Relaxed point defects in ScHfCo2Si2 (Pmn21)

Each is one defect in a periodic cell, named by the atoms that it adds and removes. Nearby atoms may have rearranged, and its site needn't be the most stable one. Unless it was free, the lattice is the bulk crystal's, which may come from another functional.

One Sc vacancy (Co16Hf8Sc7Si16, net moment 0.2 μB), relaxed in r2SCAN:
47
Lattice="0 6.3885 -6.8717 0 -6.3885 -6.8717 -7.9178 -6.3885 0" pbc="T T T"
Si -3.965 -2.936 -13.038
Sc -5.941 -4.762 -12.436
Hf -1.975 -1.533 -11.701
Si 0 0.265 -11.049
Co -3.974 -3.759 -10.759
Co 0 2.565 -10.79
Co -5.943 -5.772 -9.879
Co -1.975 0.617 -9.879
Si -5.978 -3.414 -9.59
Si -1.978 -3.435 -9.594
Sc -3.933 -1.646 -8.965
Sc 0 -1.636 -8.954
Hf -3.967 -4.858 -8.258
Hf 0 -4.908 -8.281
Hf -3.951 1.53 -8.258
Hf 0 1.605 -8.244
Si -1.919 -6.745 -7.697
Si -5.999 -0.356 -7.697
Si -5.954 -6.645 -7.596
Si -1.963 -0.257 -7.596
Co -5.936 -8.981 -7.324
Co -5.937 -2.648 -7.323
Co -1.981 -2.593 -7.324
Co -1.981 3.741 -7.323
Co -3.946 -6.988 -6.455
Co -3.972 -0.599 -6.455
Co 0 -0.612 -6.39
Co 0 5.782 -6.44
Si -3.952 -2.936 -6.166
Si 0 -2.947 -6.17
Si 0 3.451 -6.152
Sc -1.977 -4.762 -5.565
Sc -5.943 -4.739 -5.518
Sc -1.974 1.65 -5.518
Hf -5.955 -7.932 -4.777
Hf -5.943 -1.533 -4.829
Hf -1.963 -1.544 -4.777
Si -3.948 -6.105 -4.178
Si -3.969 0.283 -4.178
Si 0 0.269 -4.101
Co -3.944 -3.759 -3.888
Co 0 2.621 -3.886
Co -5.912 -5.74 -3.011
Co -2.005 0.648 -3.011
Si -5.939 -3.435 -2.722
Si -1.94 -3.414 -2.718
Sc -3.985 -1.646 -2.094

One Hf vacancy (Co16Hf7Sc8Si16, net moment 0.4 μB), relaxed in r2SCAN:
47
Lattice="0 6.3885 -6.8717 0 -6.3885 -6.8717 -7.9178 -6.3885 0" pbc="T T T"
Si -3.968 -2.935 -12.994
Sc -5.93 -4.741 -12.348
Hf -1.991 -1.531 -11.65
Si 0 0.285 -11.027
Co -3.968 -3.769 -10.712
Co 0 2.596 -10.716
Co -5.926 -5.832 -9.847
Co -1.991 0.556 -9.847
Si -1.962 -3.435 -9.571
Si -5.996 -3.538 -9.47
Sc -3.955 -1.659 -8.919
Sc 0 -1.577 -8.94
Hf -3.933 -4.855 -8.216
Hf 0 -4.831 -8.22
Hf -3.985 1.534 -8.216
Si -5.981 -6.647 -7.584
Si -1.974 -6.646 -7.576
Si -5.944 -0.257 -7.576
Si -1.937 -0.258 -7.584
Co -5.95 -8.995 -7.281
Co -1.968 -2.606 -7.281
Co -5.907 -2.548 -7.281
Co -2.011 3.841 -7.281
Co -3.978 -6.972 -6.408
Co 0 -0.706 -6.359
Co -3.94 -0.583 -6.408
Co 0 5.796 -6.404
Si 0 3.477 -6.172
Si 0 -2.974 -6.107
Si -3.95 -2.935 -6.123
Sc -5.975 -4.748 -5.556
Sc -1.943 1.64 -5.556
Sc -1.988 -4.741 -5.476
Hf -5.927 -1.531 -4.779
Hf -5.941 -7.957 -4.742
Hf -1.976 -1.568 -4.742
Si -3.978 -6.107 -4.135
Si -3.939 0.281 -4.135
Si 0 0.259 -4.138
Co 0 2.6 -3.905
Co -3.95 -3.769 -3.84
Co -5.941 -5.767 -2.971
Co -1.977 0.622 -2.971
Si -5.955 -3.435 -2.699
Si -1.922 -3.538 -2.598
Sc -3.963 -1.659 -2.047
Sc 0 -1.709 -2.027

One Co vacancy (Co15Hf8Sc8Si16, net moment 1.2 μB), relaxed in r2SCAN:
47
Lattice="0 6.3885 -6.8717 0 -6.3885 -6.8717 -7.9178 -6.3885 0" pbc="T T T"
Si -3.953 -2.96 -13.021
Sc -5.995 -4.735 -12.338
Hf -1.965 -1.557 -11.671
Si 0 0.223 -10.948
Co -3.97 -3.791 -10.763
Co -5.916 -5.81 -9.846
Co -2.002 0.579 -9.846
Si -1.985 -3.455 -9.591
Si -5.957 -3.448 -9.612
Sc -3.965 -1.642 -8.95
Sc 0 -1.668 -8.944
Hf 0 1.535 -8.31
Hf -3.957 -4.844 -8.243
Hf 0 -4.843 -8.215
Hf -3.961 1.545 -8.243
Si -5.93 -6.655 -7.592
Si -1.977 -6.651 -7.579
Si -5.941 -0.263 -7.579
Si -1.988 -0.267 -7.592
Co -5.911 -9 -7.323
Co -5.94 -2.613 -7.317
Co -2.006 -2.611 -7.323
Co -1.978 3.775 -7.317
Co -3.956 -7.002 -6.421
Co -3.962 -0.614 -6.421
Co 0 -0.574 -6.427
Co 0 5.795 -6.414
Si 0 -2.9 -6.252
Si 0 3.43 -6.167
Si -3.965 -2.96 -6.149
Sc -5.949 -4.744 -5.517
Sc -1.923 -4.735 -5.467
Sc -1.969 1.645 -5.517
Hf -5.907 -7.895 -4.827
Hf -5.952 -1.557 -4.799
Hf -2.011 -1.506 -4.827
Si -3.949 -6.117 -4.162
Si -3.969 0.271 -4.162
Si 0 0.263 -4.157
Co -3.947 -3.791 -3.891
Co 0 2.601 -3.874
Co -5.935 -5.789 -2.996
Co -1.983 0.599 -2.996
Si -5.932 -3.455 -2.72
Si -1.961 -3.448 -2.741
Sc -3.953 -1.642 -2.078
Sc 0 -1.638 -2.101

One Si vacancy (Co16Hf8Sc8Si15, net moment 0.7 μB), relaxed in r2SCAN:
47
Lattice="0 6.3885 -6.8717 0 -6.3885 -6.8717 -7.9178 -6.3885 0" pbc="T T T"
Si -3.98 -2.967 -12.99
Sc -6.051 -4.786 -12.289
Hf -1.918 -1.515 -11.695
Co -3.955 -3.804 -10.753
Co 0 2.779 -10.719
Co -5.872 -5.823 -9.826
Co -2.045 0.566 -9.826
Si -5.921 -3.48 -9.592
Si -1.973 -3.439 -9.593
Sc -3.947 -1.647 -8.966
Sc 0 -1.607 -8.999
Hf 0 1.52 -8.292
Hf 0 -4.854 -8.224
Hf -3.943 -4.844 -8.225
Hf -3.975 1.544 -8.225
Si -5.939 -6.68 -7.589
Si -1.989 -6.666 -7.594
Si -5.929 -0.278 -7.594
Si -1.979 -0.292 -7.589
Co -5.939 -9.012 -7.309
Co -5.907 -2.632 -7.307
Co -1.979 -2.624 -7.309
Co -2.011 3.757 -7.307
Co 0 5.705 -6.55
Co -3.96 -7.024 -6.417
Co -3.958 -0.636 -6.417
Co 0 -0.613 -6.434
Si 0 -2.944 -6.173
Si 0 3.43 -6.175
Si -3.938 -2.967 -6.118
Sc -5.945 -4.748 -5.527
Sc -1.973 1.641 -5.527
Sc -1.866 -4.786 -5.418
Hf -5.965 -7.944 -4.798
Hf -1.953 -1.555 -4.798
Hf -6 -1.515 -4.823
Si -3.955 -6.12 -4.19
Si -3.962 0.268 -4.19
Si 0 0.278 -4.159
Co -3.963 -3.804 -3.882
Co 0 2.618 -3.889
Co -5.931 -5.78 -3.005
Co -1.987 0.609 -3.005
Si -1.997 -3.48 -2.72
Si -5.945 -3.439 -2.722
Sc 0 -1.667 -2.099
Sc -3.971 -1.647 -2.094
